Relaxed point defects in TiGeO4 (Cmmm)

Each is one defect in a periodic cell, named by the atoms that it adds and removes. Nearby atoms may have rearranged, and its site needn't be the most stable one. Unless it was free, the lattice is the bulk crystal's, which may come from another functional.

Ti in place of one O atom (Ge13O51Ti14, charge +5, atomic moments summing to 0.7 μB), loosely relaxed in r2SCAN:
78
Lattice="-6.3838 6.4199 2.8941 3.1919 3.21 8.6824 3.1919 9.6299 0" pbc="T T T"
O -1.845 3.192 1.4
O 1.239 6.4 1.416
O 1.938 9.666 1.433
Ge 0.043 3.314 1.543
O -1.311 6.371 1.484
Ge 0.039 9.663 1.484
O -3.398 11.512 2.77
O -0.005 1.996 2.927
O -3.231 5.129 2.927
O -3.16 7.556 2.906
O 3.198 7.634 2.876
O 0.003 8.404 2.896
Ti -3.038 9.413 2.933
Ti 3.22 9.656 2.897
O 0.013 10.845 2.923
Ti 0.106 12.793 2.932
O -3.21 13.968 2.914
Ti -3.176 15.807 2.946
O 0.043 4.465 2.951
Ti 0.096 6.451 2.96
O -1.304 6.381 4.323
O -5.122 6.479 4.309
O -4.481 9.533 4.295
O 1.885 9.621 4.335
O -1.323 12.738 4.303
O 1.904 3.135 4.38
Ge -0.002 3.234 4.377
Ge -3.203 6.349 4.371
O 1.279 6.48 4.404
O -1.918 9.609 4.379
Ge -0.021 9.616 4.36
Ge -3.248 12.739 4.378
O 1.282 12.823 4.394
O -0.005 4.464 5.79
Ti -0.167 6.438 5.794
O -3.223 7.604 5.796
O -0.033 8.373 5.796
Ti -3.283 9.587 5.793
Ti 3.021 9.796 5.761
O -0.002 10.824 5.812
O -3.249 11.57 5.797
Ti -0.112 12.797 5.77
O -0.093 14.779 5.812
O 3.285 7.605 5.916
O 3.262 11.664 5.875
O 1.148 6.372 7.24
O -1.932 9.569 7.234
Ge -0.037 9.572 7.228
O 1.298 12.829 7.227
Ge -3.172 12.875 7.223
Ge -0.103 16.016 7.235
Ti 2.841 5.761 7.259
O -1.395 6.339 7.294
O 1.877 9.611 7.266
O 4.414 9.63 7.273
O -1.265 12.79 7.278
Ge 3.208 12.965 7.26
O -1.975 16.049 7.294
O 2.021 3.645 7.352
O -3.198 11.515 8.486
O 3.276 7.5 8.58
Ti -3.141 9.556 8.633
Ti 0.135 12.637 8.615
Ti -0.068 6.424 8.712
O -0.05 8.359 8.689
O 0.012 10.768 8.699
O 3.264 11.668 8.666
O 3.148 14.087 8.734
O -0.03 17.227 8.724
Ti 3.027 9.808 8.777
O -0.235 14.717 8.849
O 1.308 12.78 10.126
Ge -1.797 14.263 10.126
Ge 0.159 16.063 10.131
Ge -0.029 9.525 10.157
O -1.929 9.649 10.171
O -1.299 12.555 10.171
O 1.949 16.001 10.183

Ge in place of one O atom (Ge14O51Ti13, charge +4), loosely relaxed in r2SCAN:
78
Lattice="-6.3838 6.4199 2.8941 3.1919 3.21 8.6824 3.1919 9.6299 0" pbc="T T T"
O -1.885 3.105 1.345
O 1.947 9.769 1.326
O -1.242 6.42 1.45
O 1.293 6.38 1.44
Ge -0.04 9.586 1.48
Ge 0.097 3.363 1.558
O 3.182 7.651 2.835
O 0.015 2.023 2.884
O -3.184 5.184 2.872
Ti 0.048 6.464 2.891
O -3.13 7.644 2.914
O 0.052 8.408 2.904
Ti -3.153 9.608 2.895
Ti 3.189 9.65 2.914
O 0.011 10.844 2.879
O -3.192 11.562 2.88
Ti 0.027 12.8 2.935
O -3.212 13.941 2.886
Ti -2.899 15.688 2.882
O 0.003 4.489 2.957
O -5.06 6.447 4.338
Ge -3.123 6.405 4.346
O -4.46 9.597 4.325
O -1.89 9.619 4.347
O 1.923 9.667 4.319
O -1.267 12.819 4.312
O 1.294 12.841 4.337
Ge 0.014 3.227 4.363
O 1.93 3.221 4.351
O -1.235 6.418 4.364
O 1.302 6.432 4.355
Ge 0.017 9.638 4.359
Ge -3.184 12.736 4.356
O 3.19 7.706 5.708
O 0.019 4.436 5.818
Ti 0.029 6.417 5.758
O -3.172 7.647 5.782
O 0.046 8.405 5.816
Ti -3.147 9.586 5.787
Ti 3.184 9.679 5.784
O 0.01 10.874 5.777
O -3.18 11.585 5.8
O 3.244 11.625 5.793
Ti -0.004 12.868 5.795
O 0.003 14.826 5.783
Ge 3.273 6.584 7.11
O -1.302 6.449 7.214
O 1.931 9.643 7.24
O 4.461 9.593 7.228
Ge 0.018 9.688 7.214
O -1.277 12.844 7.222
O 1.288 12.844 7.241
Ge 3.153 12.807 7.214
Ge -3.179 12.851 7.188
O -1.927 16.08 7.203
Ge -0.04 16.068 7.223
O 1.325 6.308 7.345
O -1.901 9.635 7.263
O 1.958 3.348 7.358
Ti -3.201 9.672 8.645
O -0.014 14.808 8.639
Ge 1.89 4.888 8.701
Ti -0.241 6.663 8.685
O 3.222 7.594 8.678
O 0.026 8.467 8.684
Ti 3.203 9.66 8.681
O 0.033 10.873 8.682
O 3.218 11.63 8.684
O -3.181 11.654 8.685
Ti -0.004 12.822 8.663
O 3.261 14.104 8.686
O -0.015 17.282 8.71
O -1.859 9.665 10.116
Ge 0.069 9.682 10.147
O 1.289 12.848 10.103
Ge -0.042 15.954 10.089
O 1.879 16.048 10.148
O -1.285 12.794 10.15

Ge in place of one O atom (Ge14O51Ti13, charge +6), loosely relaxed in r2SCAN:
78
Lattice="-6.3838 6.4199 2.8941 3.1919 3.21 8.6824 3.1919 9.6299 0" pbc="T T T"
O 2.065 9.934 1.235
O -1.757 2.961 1.273
O 1.292 6.33 1.43
O -1.221 6.445 1.437
Ge -0.185 9.557 1.502
Ge 0.117 3.433 1.626
O 3.154 7.668 2.79
O -0.008 10.833 2.847
O 0.065 2.055 2.909
O -3.121 5.165 2.863
Ti 0.065 6.485 2.87
O -3.123 7.635 2.927
O 0.089 8.413 2.897
Ti -3.169 9.593 2.928
Ti 3.23 9.688 2.917
O -3.171 11.545 2.865
O -3.249 13.914 2.872
Ti -2.84 15.637 2.883
O -0.04 4.52 3.013
Ti 0.032 12.799 2.974
O -5.019 6.428 4.339
Ge -3.109 6.396 4.349
O 1.298 6.415 4.348
O -4.473 9.593 4.345
O -1.886 9.595 4.345
O 1.933 9.708 4.296
Ge -3.186 12.715 4.342
O -1.262 12.83 4.287
Ge 0.037 3.23 4.399
O 1.948 3.253 4.373
O -1.218 6.445 4.371
Ge 0.03 9.645 4.36
O 1.304 12.807 4.352
Ti 0.012 6.422 5.721
O 3.136 7.731 5.664
O -3.169 7.644 5.791
O 0.088 8.398 5.821
Ti -3.136 9.573 5.8
Ti 3.165 9.689 5.775
O -0.009 10.875 5.765
O -3.165 11.578 5.781
O 3.291 11.626 5.822
Ti -0.024 12.876 5.793
O 0.037 14.827 5.793
O -0.002 4.428 5.864
Ge 3.276 6.644 7.054
Ge -3.2 12.862 7.14
O -1.277 6.486 7.204
O 4.456 9.543 7.214
Ge 0.034 9.703 7.204
O 1.94 9.673 7.246
O 1.213 12.777 7.244
Ge 3.013 12.774 7.21
O -1.31 12.88 7.202
O -1.923 16.081 7.202
Ge -0.039 16.076 7.233
O -1.885 9.625 7.27
O 2.065 3.518 7.449
O 1.433 6.172 7.422
Ti -3.153 9.724 8.639
O 0.013 14.797 8.629
Ge 1.601 4.801 8.69
Ti -0.299 6.722 8.693
O 3.232 7.534 8.686
O 0.085 8.477 8.681
Ti 3.226 9.654 8.665
O 0.011 10.868 8.679
O -3.153 11.687 8.656
O 3.27 11.652 8.694
Ti -0.096 12.804 8.667
O 3.046 14.075 8.691
O -0.003 17.288 8.727
O -1.82 9.649 10.117
O 1.207 12.788 10.105
Ge -0.047 15.933 10.073
Ge 0.095 9.692 10.156
O -1.325 12.773 10.166
O 1.906 16.082 10.173

Ge in place of one O atom (Ge14O51Ti13, charge +5, atomic moments summing to 0.7 μB), loosely relaxed in r2SCAN:
78
Lattice="-6.3838 6.4199 2.8941 3.1919 3.21 8.6824 3.1919 9.6299 0" pbc="T T T"
O -1.823 3.032 1.308
O 1.968 9.842 1.287
O -1.232 6.431 1.446
O 1.293 6.351 1.435
Ge -0.087 9.583 1.486
Ge 0.107 3.405 1.599
O 3.168 7.658 2.814
O 0.038 2.039 2.89
O -3.149 5.174 2.867
Ti 0.057 6.48 2.879
O -3.134 7.638 2.917
O 0.079 8.414 2.898
Ti -3.152 9.601 2.907
Ti 3.208 9.665 2.916
O -0.002 10.843 2.87
O -3.177 11.554 2.874
O -3.233 13.929 2.879
Ti -2.887 15.663 2.884
O -0.019 4.507 2.99
Ti 0.028 12.799 2.959
O -5.05 6.437 4.331
Ge -3.119 6.401 4.346
O -4.466 9.601 4.331
O -1.888 9.603 4.347
O 1.93 9.692 4.309
Ge -3.183 12.727 4.35
O -1.263 12.829 4.303
O 1.3 12.821 4.344
Ge 0.023 3.23 4.384
O 1.936 3.238 4.359
O -1.227 6.438 4.367
O 1.304 6.422 4.352
Ge 0.024 9.642 4.359
Ti 0.022 6.418 5.736
O 3.167 7.72 5.681
O 0.006 4.437 5.836
O -3.178 7.647 5.784
O 0.07 8.402 5.819
Ti -3.145 9.58 5.793
Ti 3.176 9.687 5.781
O -0.002 10.871 5.776
O -3.168 11.582 5.792
O 3.272 11.626 5.808
Ti -0.007 12.869 5.8
O 0.019 14.826 5.785
Ge 3.281 6.618 7.074
O -1.291 6.472 7.206
O 4.458 9.564 7.223
Ge 0.026 9.691 7.214
O 1.936 9.656 7.243
O 1.264 12.811 7.24
Ge 3.105 12.799 7.215
Ge -3.185 12.856 7.167
O -1.287 12.86 7.217
O -1.926 16.079 7.199
Ge -0.04 16.071 7.224
O -1.896 9.625 7.269
O 1.976 3.422 7.398
O 1.377 6.24 7.383
Ti -3.181 9.69 8.64
O 0.005 14.805 8.633
Ge 1.753 4.85 8.69
Ti -0.277 6.682 8.687
O 3.225 7.555 8.681
O 0.052 8.464 8.685
Ti 3.212 9.664 8.674
O 0.02 10.87 8.682
O 3.24 11.635 8.688
O -3.165 11.666 8.678
Ti -0.033 12.815 8.667
O 3.163 14.096 8.687
O -0.016 17.284 8.718
O -1.851 9.654 10.123
Ge 0.079 9.683 10.149
O 1.264 12.818 10.105
Ge -0.045 15.943 10.082
O -1.297 12.792 10.154
O 1.891 16.068 10.162
